Relaxed structures from a DFT study of anatase TiO2; (112) film at -1% biaxial strain

They can include metastable forms, forms that only their symmetry keeps from distorting, and reference structures, such as a clean host or a free molecule. Many lattices were held, and may come from another functional. Learned potentials proposed many of the starting structures, and made any amorphous part.

A crystal, started in the anatase structure (TiO2), relaxed in PBEsol while clamped as a (112) film:
{"group": "C2/c", "cell": {"a": 5.37, "b": 5.278, "c": 5.415, "beta": 118.7}, "sites": [["O", "8f", 0.2094, 0.1214, 0.1662], ["Ti", "4e", 0, 0.1293, 0.75]]}

A crystal, started in the anatase structure (TiO2), relaxed in r2SCAN+rVV10 while clamped as a (112) film:
{"group": "C2/c", "cell": {"a": 5.376, "b": 5.285, "c": 5.406, "beta": 118.78}, "sites": [["O", "8f", 0.2096, 0.1217, 0.1672], ["Ti", "4e", 0, 0.1294, 0.75]]}

A crystal, started in the anatase structure (TiO2), relaxed in LDA while clamped as a (112) film:
{"group": "C2/c", "cell": {"a": 5.331, "b": 5.24, "c": 5.366, "beta": 118.74}, "sites": [["O", "8f", 0.2099, 0.1212, 0.1671], ["Ti", "4e", 0, 0.1294, 0.75]]}
